Relaxed structures: Pbcn W2C(010) on F-43m BAs(110)

2 cells of W2C(010) on 3 of BAs(110), with [100] along [001]; the film is strained by +1.6% and −2.4% in the plane and +0.2% along its normal. The learned potential PET-MAD placed the film on the substrate, for up to three pairs of terminations. DFT then relaxed up to 6 Å on each side of the interface, with the rest of the substrate held and the rest of the film rigid, and the same atoms of each slab alone.

The strained slab of Pbcn W2C(010) alone (16 C and 32 W atoms), relaxed in r2SCAN+rVV10:
48
Lattice="0 4.7805 0 -10.1409 0 0 0 0 24" pbc="T T F"
C -8.42 0.676 6.514
C -3.35 0.676 6.514
W -6.727 1.651 6.805
W -1.656 1.651 6.805
W -10.113 4.481 6.804
W -5.043 4.481 6.804
C -5.885 3.066 8.127
C -0.814 3.066 8.127
W -9.283 1.821 8.24
W -4.213 1.821 8.24
W -7.557 4.312 8.24
W -2.487 4.312 8.24
W -6.733 1.844 9.695
W -1.663 1.844 9.695
C -8.42 3.066 9.705
C -3.349 3.066 9.705
W -10.107 4.288 9.695
W -5.037 4.288 9.695
W -9.267 1.894 11.23
W -4.197 1.894 11.23
W -7.574 4.238 11.232
W -2.503 4.238 11.232
C -5.885 0.675 11.261
C -0.814 0.675 11.261
C -8.42 0.676 12.727
C -3.349 0.676 12.727
W -6.729 1.911 12.761
W -1.659 1.911 12.761
W -10.111 4.222 12.763
W -5.04 4.222 12.763
W -9.262 1.84 14.269
W -4.192 1.84 14.269
C -5.886 3.067 14.292
C -0.816 3.067 14.292
W -7.581 4.29 14.272
W -2.51 4.29 14.272
W -6.736 1.843 15.793
W -1.665 1.843 15.793
C -8.422 3.064 15.801
C -3.351 3.064 15.801
W -10.103 4.29 15.793
W -5.032 4.29 15.793
W -9.289 1.694 17.146
W -4.218 1.694 17.146
W -7.55 4.438 17.145
W -2.479 4.438 17.145
C -5.886 0.678 17.442
C -0.816 0.678 17.442

The interface (42 As, 42 B, 16 C and 32 W atoms), relaxed in r2SCAN+rVV10:
132
Lattice="0 4.7805 0 -10.1409 0 0 0 0 48" pbc="T T F"
As -6.764 1.116 6.657
As -3.384 1.116 6.657
As -0.003 1.116 6.657
B -8.454 2.119 7.184
B -5.073 2.119 7.184
B -1.693 2.119 7.184
As -8.451 3.611 8.498
As -5.071 3.611 8.498
As -1.69 3.611 8.498
B -6.762 4.776 8.483
B -3.381 4.776 8.483
B -0.001 4.776 8.483
As -10.138 1.188 10.184
As -6.758 1.188 10.184
As -3.378 1.188 10.184
B -8.448 2.383 10.201
B -5.068 2.383 10.201
B -1.688 2.383 10.201
B -6.761 0 11.876
B -3.38 0 11.876
B 0 0 11.876
As -8.451 3.585 11.876
As -5.07 3.585 11.876
As -1.69 3.585 11.876
As -6.761 1.195 13.566
As -3.38 1.195 13.566
As 0 1.195 13.566
B -8.451 2.39 13.566
B -5.07 2.39 13.566
B -1.69 2.39 13.566
B -6.761 0 15.257
B -3.38 0 15.257
B 0 0 15.257
As -8.451 3.585 15.257
As -5.07 3.585 15.257
As -1.69 3.585 15.257
As -6.761 1.195 16.947
As -3.38 1.195 16.947
As 0 1.195 16.947
B -8.451 2.39 16.947
B -5.07 2.39 16.947
B -1.69 2.39 16.947
B -6.761 0 18.637
B -3.38 0 18.637
B 0 0 18.637
As -8.451 3.585 18.637
As -5.07 3.585 18.637
As -1.69 3.585 18.637
As -6.761 1.195 20.327
As -3.38 1.195 20.327
As 0 1.195 20.327
B -8.451 2.39 20.327
B -5.07 2.39 20.327
B -1.69 2.39 20.327
B -6.761 0 22.017
B -3.38 0 22.017
B 0 0 22.017
As -8.451 3.585 22.017
As -5.07 3.585 22.017
As -1.69 3.585 22.017
As -6.761 1.195 23.707
As -3.38 1.195 23.707
As 0 1.195 23.707
B -8.451 2.39 23.707
B -5.07 2.39 23.707
B -1.69 2.39 23.707
As -8.464 3.644 25.336
B -6.774 0.015 25.415
B -0.013 0.016 25.421
As -5.087 3.583 25.39
As -1.679 3.555 25.414
B -3.373 4.727 25.364
As -3.392 1.098 27.034
B -5.061 2.297 26.99
B -8.489 2.492 26.951
As -10.097 1.238 27.13
As -6.833 1.25 27.109
B -1.72 2.352 27.119
As -4.699 3.125 28.78
As -8.453 3.461 28.768
B -3.44 0.13 28.857
As -1.945 3.419 28.892
B -9.354 0.545 28.964
B -7.483 0.531 28.976
C -6.794 0.657 30.416
C -1.693 0.675 30.632
W -3.298 1.839 30.59
W -8.468 1.835 30.686
W -0.153 4.19 30.67
W -5.197 4.248 30.814
C -9.347 0.626 32.121
C -4.266 0.729 32.12
W -5.998 1.903 32.072
W -7.644 4.213 32.149
W -0.896 1.849 32.192
W -2.595 4.227 32.18
W -8.491 1.808 33.678
W -3.427 1.827 33.671
C -6.798 3.036 33.663
C -1.739 3.053 33.709
W -5.104 4.279 33.674
W -0.051 4.28 33.684
W -5.973 1.819 35.159
W -0.883 1.812 35.168
C -9.332 3.049 35.157
C -4.278 3.044 35.16
W -7.638 4.283 35.162
W -2.587 4.294 35.17
C -6.801 0.661 36.723
C -1.73 0.661 36.723
W -8.498 1.896 36.706
W -3.427 1.896 36.706
W -5.103 4.206 36.701
W -0.033 4.206 36.701
C -9.335 0.659 38.19
C -4.265 0.659 38.19
W -5.971 1.897 38.199
W -0.901 1.897 38.199
W -7.629 4.202 38.196
W -2.559 4.202 38.196
W -8.468 1.77 39.777
W -3.397 1.77 39.777
C -6.798 3.052 39.788
C -1.728 3.052 39.788
W -5.128 4.328 39.775
W -0.057 4.328 39.775
W -5.796 1.762 41.01
W -0.726 1.762 41.01
W -7.797 4.339 41.013
W -2.727 4.339 41.013
C -9.337 3.054 41.368
C -4.266 3.054 41.368

The strained slab of Pbcn W2C(010) alone (16 C and 32 W atoms), relaxed in r2SCAN+rVV10:
48
Lattice="0 4.7805 0 -10.1409 0 0 0 0 24" pbc="T T F"
C -6.881 0.736 6.575
C -1.81 0.736 6.575
W -8.419 2.016 6.927
W -3.349 2.016 6.927
W -5.342 4.237 6.927
W -0.272 4.237 6.927
C -9.416 0.736 8.142
C -4.346 0.736 8.143
W -6.021 2.014 8.141
W -0.95 2.014 8.141
W -7.741 4.239 8.141
W -2.671 4.239 8.141
C -6.881 3.127 9.721
C -1.811 3.127 9.721
W -8.591 1.868 9.751
W -3.52 1.868 9.751
W -5.172 4.385 9.751
W -0.101 4.385 9.751
W -6.055 1.901 11.242
W -0.984 1.901 11.242
C -9.416 3.126 11.212
C -4.346 3.126 11.212
W -7.707 4.353 11.243
W -2.637 4.353 11.243
C -6.882 0.738 12.786
C -1.811 0.738 12.786
W -8.579 1.972 12.769
W -3.508 1.972 12.769
W -5.184 4.282 12.764
W -0.114 4.282 12.764
C -9.416 0.735 14.253
C -4.346 0.735 14.253
W -6.053 1.973 14.261
W -0.982 1.973 14.261
W -7.71 4.278 14.259
W -2.64 4.278 14.259
W -8.549 1.847 15.84
W -3.478 1.847 15.84
W -5.209 4.404 15.838
W -0.138 4.404 15.838
C -6.879 3.128 15.851
C -1.809 3.128 15.851
W -5.877 1.838 17.073
W -0.806 1.838 17.073
W -7.878 4.415 17.076
W -2.808 4.415 17.076
C -9.418 3.131 17.431
C -4.347 3.131 17.431
